Relaxed crystal structures

YNbF6 (P42/mcm), relaxed in r2SCAN:
{"group": "P4_2/mcm", "cell": {"a": 5.116, "c": 8.035}, "sites": [["Y", "2b", 0, 0, 0.25], ["Nb", "2c", 0.5, 0.5, 0], ["F", "4i", 0.191, 0.191, 0], ["F", "8o", 0.2849, 0.2849, 0.334]]}

YNbF6 (Fm-3m), relaxed in r2SCAN:
{"group": "Fm-3m", "cell": {"a": 8.515}, "sites": [["Y", "4a", 0, 0, 0], ["Nb", "4b", 0.5, 0.5, 0.5], ["F", "24e", 0.2553, 0, 0]]}

YNbF6 (R3), relaxed in r2SCAN:
{"group": "R3", "cell": {"a": 7.041, "c": 22.06}, "sites": [["Nb", "9b", 0.2356, 0.04, 0], ["Y", "9b", 0.3566, 0.0026, 0.1526], ["F", "3a", 0, 0, 0.0732], ["F", "9b", 0.2639, 0.318, -0.041], ["F", "9b", 0.3819, 0.0658, -0.0817], ["F", "9b", 0.4217, 0.2424, 0.0673], ["F", "9b", 0.2756, -0.1492, 0.062], ["F", "9b", 0.2547, 0.2575, 0.1683], ["F", "3a", 0, 0, 0.4942], ["F", "3a", 0, 0, 0.8417]]}

YNbF6 (P3), relaxed in r2SCAN:
{"group": "P3", "cell": {"a": 8.006, "c": 21.884}, "sites": [["Nb", "3d", 0.1934, -0.0171, 0.053], ["Nb", "3d", -0.1959, 0.016, -0.0516], ["F", "3d", 0.4062, -0.0267, 0.1067], ["F", "3d", -0.4081, 0.016, -0.102], ["F", "3d", -0.2027, 0.0191, 0.1106], ["F", "3d", 0.2062, -0.0164, -0.1052], ["F", "3d", 0.4174, 0.1836, 0.0017], ["F", "3d", 0.1809, -0.237, 0.0027], ["Y", "3d", 0.5146, 0.0212, 0.2013], ["F", "1c", "2/3", "1/3", 0.1578], ["F", "3d", 0.396, 0.1939, 0.2378], ["F", "3d", 0.2157, -0.214, 0.2105], ["F", "3d", 0.4878, -0.0286, 0.3102], ["Nb", "3d", 0.4999, -0.0007, 0.3977], ["F", "3d", 0.4316, 0.2153, 0.393], ["F", "3d", 0.2149, -0.2144, 0.4009], ["F", "3d", 0.506, 0.0098, 0.4842], ["Y", "3d", 0.5097, 0.0179, 0.5987], ["F", "1c", "2/3", "1/3", 0.5542], ["F", "3d", 0.3613, 0.1799, 0.6149], ["F", "3d", 0.218, -0.2172, 0.5761], ["F", "3d", 0.4887, -0.0277, 0.6942], ["Y", "3d", 0.4908, -0.0232, 0.7946], ["F", "1b", "1/3", "2/3", 0.8383], ["F", "3d", -0.3565, -0.1797, 0.7784], ["F", "3d", -0.2162, 0.2214, 0.7976]]}

YNbF6 (C2/m), relaxed in r2SCAN:
{"group": "C2/m", "cell": {"a": 21.444, "b": 4.062, "c": 5.715, "beta": 106.9}, "sites": [["Nb", "4i", -0.0579, 0, -0.025], ["Y", "4i", -0.2068, 0, 0.2983], ["F", "4i", -0.0705, 0.5, -0.0283], ["F", "4i", 0.0151, 0, 0.3018], ["F", "4i", -0.1394, 0, -0.3285], ["F", "4i", -0.1153, 0, 0.2154], ["F", "4i", -0.2105, 0.5, 0.0458], ["F", "4i", -0.2199, 0.5, 0.467]]}

YNbF6 (C2/m), relaxed in r2SCAN:
{"group": "C2/m", "cell": {"a": 22.555, "b": 4.092, "c": 5.561, "beta": 106.98}, "sites": [["Nb", "4i", -0.064, 0, -0.0175], ["Y", "4i", -0.2078, 0, 0.3018], ["F", "4i", -0.0669, 0.5, -0.0182], ["F", "4i", 0.0167, 0, 0.2884], ["F", "4i", -0.1448, 0, -0.3126], ["F", "4i", -0.1203, 0, 0.2193], ["F", "4i", -0.2118, 0.5, 0.0424], ["F", "4i", -0.2206, 0.5, 0.4724]]}

YNbF6 (P63/mmc), relaxed in r2SCAN:
{"group": "P6_3/mmc", "cell": {"a": 6.159, "c": 19.016}, "sites": [["Nb", "4e", 0, 0, 0.1876], ["Y", "4f", "1/3", "2/3", 0.0658], ["F", "6g", 0.5, 0, 0], ["F", "12k", 0.1633, 0.3266, 0.1293], ["F", "6h", 0.837, 0.674, 0.25]]}

YNbF6 (Cmmm), relaxed in r2SCAN:
{"group": "Cmmm", "cell": {"a": 22.61, "b": 6.202, "c": 4.236}, "sites": [["Nb", "4g", 0.0534, 0, 0], ["Y", "4g", 0.3176, 0, 0], ["F", "4h", 0.0631, 0, 0.5], ["F", "4h", 0.3171, 0, 0.5], ["F", "4i", 0, 0.2688, 0], ["F", "8p", 0.1156, 0.2455, 0], ["F", "4e", 0.25, 0.25, 0]]}

YNbF6 (Pm), relaxed in r2SCAN:
{"group": "Pm", "cell": {"a": 6.465, "b": 43.417, "c": 4.157, "beta": 90.18}, "sites": [["Y", "1a", 0.367, 0, 0.059], ["Y", "1a", 0.8678, 0, 0.6918], ["F", "1a", 0.5184, 0, 0.5475], ["F", "1a", 0.0177, 0, 1.2026], ["F", "2c", 0.1647, 0.0295, 0.73], ["F", "2c", 0.6644, 0.0294, 0.0199], ["F", "2c", 0.8353, 0.0503, 0.5217], ["F", "2c", 0.3347, 0.0502, 1.232], ["Y", "2c", 0.6327, 0.0794, 1.1934], ["Y", "2c", 0.1315, 0.08, 0.5606], ["F", "2c", 0.4806, 0.0802, 0.701], ["F", "2c", 0.982, 0.0794, 0.0468], ["F", "2c", 0.84, 0.1093, 0.5157], ["F", "2c", 0.3288, 0.1086, 1.2193], ["F", "2c", 0.1573, 0.133, 0.7207], ["F", "2c", 0.6712, 0.1283, 0.0202], ["Y", "2c", 0.3735, 0.1584, 0.0609], ["Y", "2c", 0.8546, 0.1609, 0.6928], ["F", "2c", 0.5197, 0.1552, 0.5514], ["F", "2c", 0.0286, 0.1648, 1.1949], ["F", "2c", 0.6513, 0.1853, 0.0543], ["F", "2c", 0.8586, 0.2109, 0.6154], ["F", "2c", 0.2569, 0.1956, 0.72], ["Nb", "2c", 0.1064, 0.2392, 0.6775], ["F", "2c", 0.1246, 0.2336, 0.1773], ["F", "2c", 0.3882, 0.2605, 0.6852], ["F", "2c", 0.8778, 0.2713, 0.6706], ["Nb", "2c", 0.1588, 0.2943, 0.6781], ["F", "2c", 0.1639, 0.2996, 0.1782], ["F", "2c", 0.4329, 0.3206, 0.6787], ["F", "2c", 0.9326, 0.3285, 0.6796], ["Nb", "2c", 0.6616, 0.355, 0.6791], ["F", "2c", 0.6638, 0.3496, 0.1791], ["F", "2c", 0.3904, 0.3801, 0.6771], ["F", "2c", 0.9038, 0.3856, 0.6813], ["Nb", "2c", 0.6351, 0.4106, 0.679], ["F", "2c", 0.6319, 0.416, 0.1789], ["F", "2c", 0.3762, 0.4401, 0.6786], ["F", "2c", 0.8752, 0.4428, 0.6787], ["Nb", "2c", 0.1318, 0.4721, 0.6784], ["F", "2c", 0.1323, 0.4668, 0.1784], ["F", "1b", 0.3903, 0.5, 0.6805], ["F", "1b", 0.8758, 0.5, 0.6754]]}

YNbF6 (R-3m), relaxed in r2SCAN:
{"group": "R-3m", "cell": {"a": 13.914, "c": 14.239}, "sites": [["Y", "18h", 0.1029, 0.8971, 0.1078], ["Nb", "18f", 0.4131, 0, 0], ["F", "18h", 0.0754, 0.9246, 0.935], ["F", "18h", 0.1215, 0.8785, 0.4226], ["F", "36i", 0.0066, 0.4091, 0.2609], ["F", "36i", 0.0105, 0.2111, 0.2319]]}

YNbF6 (C2/m), relaxed in r2SCAN:
{"group": "C2/m", "cell": {"a": 4.167, "b": 13.547, "c": 9.538, "beta": 96.67}, "sites": [["Y", "4g", 0, 0.1298, 0], ["Nb", "4i", 0.9659, 0, 0.3728], ["F", "4g", 0, 0.303, 0], ["F", "4i", 0.2746, 0, 0.0718], ["F", "8j", 0.9233, 0.1145, 0.2227], ["F", "4i", 0.4611, 0, 0.3532], ["F", "4h", 0, 0.123, 0.5]]}

YNbF6 (P312), relaxed in r2SCAN:
{"group": "P312", "cell": {"a": 8.372, "c": 15.904}, "sites": [["Nb", "6l", 0.1954, -0.0002, 0.0718], ["Nb", "1f", "2/3", "1/3", 0.5], ["Y", "6l", 0.4677, -0.0028, 0.2875], ["Y", "1d", "1/3", "2/3", 0.5], ["F", "6l", 0.3991, 0.001, 0.1472], ["F", "6l", 0.8018, 1.0008, 0.1476], ["F", "3j", 0.2012, 0.7988, 0], ["F", "3j", 0.799, 0.201, 0], ["F", "6l", 0.4388, 0.2387, 0.2725], ["F", "6l", 0.194, 0.7577, 0.2662], ["F", "6l", 0.6819, 0.1587, 0.4289], ["F", "6l", 0.1199, 0.4785, 0.4125]]}

YNbF6 (Pm), relaxed in r2SCAN:
{"group": "Pm", "cell": {"a": 6.509, "b": 26.446, "c": 4.138, "beta": 90.46}, "sites": [["Y", "1a", 0.6327, 0, 0.1934], ["Y", "1a", 0.1315, 0, 0.5571], ["F", "1a", 0.4797, 0, 0.6954], ["F", "1a", 0.9829, 0, 0.0421], ["F", "2c", 0.8414, 0.0483, 0.5146], ["F", "2c", 0.3283, 0.0477, 0.2157], ["F", "2c", 0.1569, 0.0882, 0.7147], ["F", "2c", 0.6702, 0.0794, 0.018], ["Y", "2c", 0.3734, 0.1297, 0.0576], ["Y", "2c", 0.8527, 0.1327, 0.6889], ["F", "2c", 0.518, 0.1237, 0.5503], ["F", "2c", 0.0308, 0.1401, 0.1901], ["F", "2c", 0.6551, 0.1725, 0.058], ["F", "2c", 0.8687, 0.2142, 0.6221], ["F", "2c", 0.2718, 0.1934, 0.7281], ["Nb", "2c", 0.1077, 0.263, 0.6872], ["F", "2c", 0.1275, 0.2539, 0.1871], ["F", "2c", 0.3798, 0.3018, 0.6973], ["F", "2c", 0.8698, 0.3125, 0.6806], ["Nb", "2c", 0.1396, 0.3541, 0.6883], ["F", "2c", 0.143, 0.3631, 0.1884], ["F", "2c", 0.4011, 0.4013, 0.6896], ["F", "2c", 0.8995, 0.4065, 0.6885], ["Nb", "2c", 0.6432, 0.4542, 0.6897], ["F", "2c", 0.6425, 0.4452, 0.1897], ["F", "1b", 0.386, 0.5, 0.6844], ["F", "1b", 0.8972, 0.5, 0.6969]]}

YNbF6 (Imm2), relaxed in r2SCAN:
{"group": "Imm2", "cell": {"a": 86.332, "b": 6.521, "c": 4.189}, "sites": [["Y", "4c", 0.2404, 0, 0.433], ["Y", "4c", 0.2206, 0.5, 0.5993], ["Y", "4c", 0.2014, 0, 0.1039], ["Y", "4c", 0.1814, 0.5, 0.9072], ["Y", "4c", 0.1624, 0, 0.4191], ["F", "8e", 0.2433, 0.3127, 0.6214], ["F", "4c", 0.232, 0.5, 0.0972], ["F", "4c", 0.229, 0, 0.9334], ["F", "8e", 0.2178, 0.1883, 0.4083], ["F", "8e", 0.2042, 0.3127, 0.9055], ["F", "4c", 0.1926, 0.5, 0.4251], ["F", "4c", 0.1902, 0, 0.6107], ["F", "8e", 0.179, 0.1905, 0.1469], ["F", "8e", 0.1647, 0.2875, 0.6783], ["F", "8e", 0.1461, 0.2376, 0.2085], ["Nb", "4c", 0.1314, 0.5, 0.2141], ["F", "4c", 0.1337, 0.5, 0.7136], ["F", "8e", 0.1172, 0.245, 0.2175], ["Nb", "4c", 0.1034, 0.5, 0.2151], ["F", "4c", 0.1008, 0.5, 0.715], ["F", "8e", 0.088, 0.2506, 0.2141], ["Nb", "4c", 0.0727, 0, 0.2142], ["F", "4c", 0.0753, 0, 0.7142], ["F", "8e", 0.0587, 0.2549, 0.2143], ["Nb", "4c", 0.0447, 0, 0.2142], ["F", "4c", 0.0421, 0, 0.7142], ["F", "8e", 0.0293, 0.25, 0.2142], ["Nb", "4c", 0.014, 0.5, 0.2143], ["F", "4c", 0.0166, 0.5, 0.7143], ["F", "4d", 0, 0.245, 0.2143]]}

YNbF6 (P-1), relaxed in r2SCAN:
{"group": "P-1", "cell": {"a": 6.464, "b": 45.261, "c": 4.162, "alpha": 91.48, "beta": 89.73, "gamma": 91.28}, "sites": [["F", "2i", 0.165, 0.0097, 0.1106], ["F", "2i", 0.6664, 0.0097, 0.393], ["Y", "2i", 0.3728, 0.0381, 0.444], ["Y", "2i", 0.8749, 0.0386, 0.0741], ["F", "2i", 0.5261, 0.0389, 0.9365], ["F", "2i", 0.024, 0.0384, 0.5878], ["F", "2i", 0.1725, 0.0659, 0.1164], ["F", "2i", 0.6854, 0.0654, 0.4298], ["F", "2i", 0.8508, 0.0916, 0.9542], ["F", "2i", 0.3467, 0.0855, 0.612], ["Y", "2i", 0.6516, 0.1137, 0.5707], ["Y", "2i", 0.1667, 0.1158, 0.9783], ["F", "2i", 0.5039, 0.1118, 0.0863], ["F", "2i", 0.003, 0.1169, 0.4893], ["F", "2i", 0.3696, 0.1409, 0.6221], ["F", "2i", 0.1826, 0.1604, 0.1311], ["F", "2i", 0.7087, 0.156, 0.3693], ["Y", "2i", 0.4384, 0.1885, 0.3895], ["F", "2i", 0.5056, 0.1934, 0.892], ["F", "2i", 0.1736, 0.2167, 0.4354], ["F", "2i", 0.6903, 0.2217, 0.4062], ["Nb", "2i", 0.9488, 0.2494, 0.4301], ["F", "2i", 0.9515, 0.2442, 0.9285], ["F", "2i", 0.7091, 0.2786, 0.4459], ["F", "2i", 0.2228, 0.2732, 0.4287], ["Nb", "2i", 0.9834, 0.3027, 0.4446], ["F", "2i", 0.987, 0.3078, 0.946], ["F", "2i", 0.7536, 0.3346, 0.453], ["F", "2i", 0.2536, 0.3293, 0.4523], ["Nb", "2i", 0.4922, 0.3614, 0.4611], ["F", "2i", 0.4942, 0.3562, 0.9596], ["F", "2i", 0.2253, 0.3852, 0.4711], ["F", "2i", 0.7396, 0.3908, 0.4663], ["Nb", "2i", 0.4726, 0.4147, 0.4763], ["F", "2i", 0.4706, 0.4198, 0.9777], ["F", "2i", 0.7113, 0.4467, 0.4854], ["F", "2i", 0.2104, 0.4413, 0.4839], ["Nb", "2i", 0.9818, 0.4733, 0.4926], ["F", "2i", 0.9781, 0.4682, 0.9912], ["F", "2i", 0.7438, 0.5028, 0.5042]]}

YNbF6 (P-1), relaxed in r2SCAN:
{"group": "P-1", "cell": {"a": 8.111, "b": 7.007, "c": 10.915, "alpha": 97.18, "beta": 79.31, "gamma": 54.56}, "sites": [["Nb", "2i", 0.0408, -0.0241, -0.1157], ["Nb", "2i", 0.5418, -0.0254, -0.1158], ["Y", "2i", -0.0448, 0.2974, -0.4135], ["Y", "2i", 0.4535, 0.2993, -0.4132], ["F", "2i", 0.3125, -0.0533, -0.1435], ["F", "2i", 0.7856, -0.0024, -0.1378], ["F", "2i", -0.1403, 0.301, 0.0307], ["F", "2i", 0.3229, 0.3007, 0.0297], ["F", "2i", 0.2254, -0.3265, -0.2793], ["F", "2i", 0.7421, -0.3294, -0.2783], ["F", "2i", -0.045, 0.2174, -0.2297], ["F", "2i", 0.4435, 0.2151, -0.2307], ["F", "2i", 0.3321, 0.0435, -0.4219], ["F", "2i", 0.8331, 0.0467, -0.4197], ["F", "2i", 0.1302, 0.4627, -0.443], ["F", "2i", 0.6232, 0.4705, -0.4367]]}

YNbF6 (P21/m), relaxed in r2SCAN:
{"group": "P2_1/m", "cell": {"a": 7.018, "b": 8.284, "c": 12.53, "beta": 101.89}, "sites": [["Y", "2e", 0.1283, 0.25, 0.323], ["Y", "4f", 0.272, 0.5256, 0.5505], ["Nb", "2e", 0.3566, 0.25, 0.04], ["Nb", "4f", 0.2292, 0.0925, 0.8565], ["F", "2e", 0.0059, 0.25, 0.8012], ["F", "2e", 0.2101, 0.25, 0.5198], ["F", "2e", 0.3093, 0.25, 0.1982], ["F", "2e", 0.4811, 0.25, 0.8971], ["F", "2e", 0.7048, 0.25, 0.5375], ["F", "2e", 0.7952, 0.25, 0.3524], ["F", "4f", 0.0208, 0.5799, 0.8057], ["F", "4f", 0.0314, 0.0167, 0.4044], ["F", "4f", 0.1531, 0.0737, 0.0074], ["F", "4f", 0.3283, 0.0749, 0.7179], ["F", "4f", 0.4018, 0.0719, 0.4062], ["F", "4f", 0.4289, 0.5851, 0.9093]]}

NbF3 (I4/m), relaxed in r2SCAN:
{"group": "I4/m", "cell": {"a": 13.868, "c": 8.22}, "sites": [["Nb", "16i", 0.3489, 0.1105, 0.1578], ["Nb", "8h", 0.1945, 0.1764, 0], ["F", "8h", 0.3683, 0.9968, 0], ["F", "8h", 0.0619, 0.1426, 0], ["F", "8h", 0.3455, 0.2344, 0], ["F", "16i", 0.3621, 0.9941, 0.3238], ["F", "16i", 0.2055, 0.0814, 0.1888], ["F", "16i", 0.3293, 0.2151, 0.3344]]}

NbF3 (Cmmm), relaxed in r2SCAN:
{"group": "Cmmm", "cell": {"a": 10.405, "b": 6.192, "c": 4.106}, "sites": [["Nb", "4g", 0.1161, 0, 0], ["F", "4h", 0.1401, 0, 0.5], ["F", "4i", 0, 0.2689, 0], ["F", "4e", 0.25, 0.25, 0]]}

YNbF6 (P21/m), relaxed in r2SCAN+rVV10:
{"group": "P2_1/m", "cell": {"a": 6.976, "b": 8.255, "c": 12.46, "beta": 101.85}, "sites": [["Y", "2e", 0.1297, 0.25, 0.3233], ["Y", "4f", 0.2719, 0.5258, 0.5506], ["Nb", "2e", 0.357, 0.25, 0.0404], ["Nb", "4f", 0.227, 0.0923, 0.8566], ["F", "2e", 0.002, 0.25, 0.8009], ["F", "2e", 0.2071, 0.25, 0.52], ["F", "2e", 0.3152, 0.25, 0.2002], ["F", "2e", 0.4805, 0.25, 0.8967], ["F", "2e", 0.7031, 0.25, 0.5383], ["F", "2e", 0.795, 0.25, 0.3516], ["F", "4f", 0.0174, 0.5806, 0.8068], ["F", "4f", 0.0308, 0.0148, 0.4034], ["F", "4f", 0.1527, 0.073, 0.009], ["F", "4f", 0.3296, 0.075, 0.7182], ["F", "4f", 0.4012, 0.0725, 0.4058], ["F", "4f", 0.4269, 0.5855, 0.9097]]}

YNbF6 (P-1), relaxed in r2SCAN+rVV10:
{"group": "P-1", "cell": {"a": 5.631, "b": 5.943, "c": 13.114, "alpha": 78.22, "beta": 89.81, "gamma": 88.92}, "sites": [["Y", "2i", 0.0707, 0.0208, 0.1482], ["Y", "2i", 0.4274, 0.8425, 0.6447], ["Nb", "2i", 0.1, 0.6403, 0.4317], ["Nb", "2i", 0.3965, 0.4279, 0.9305], ["F", "2i", 0.0789, 0.6994, 0.2721], ["F", "2i", 0.1097, 0.644, 0.9188], ["F", "2i", 0.1308, 0.6183, 0.5951], ["F", "2i", 0.1458, 0.1051, 0.5754], ["F", "2i", 0.1534, 0.1603, 0.951], ["F", "2i", 0.2304, 0.1274, 0.2802], ["F", "2i", 0.2744, 0.979, 0.7724], ["F", "2i", 0.3499, 0.8055, 0.0911], ["F", "2i", 0.3654, 0.8664, 0.4558], ["F", "2i", 0.3734, 0.2871, 0.0909], ["F", "2i", 0.3743, 0.4294, 0.4141], ["F", "2i", 0.4036, 0.533, 0.7731]]}
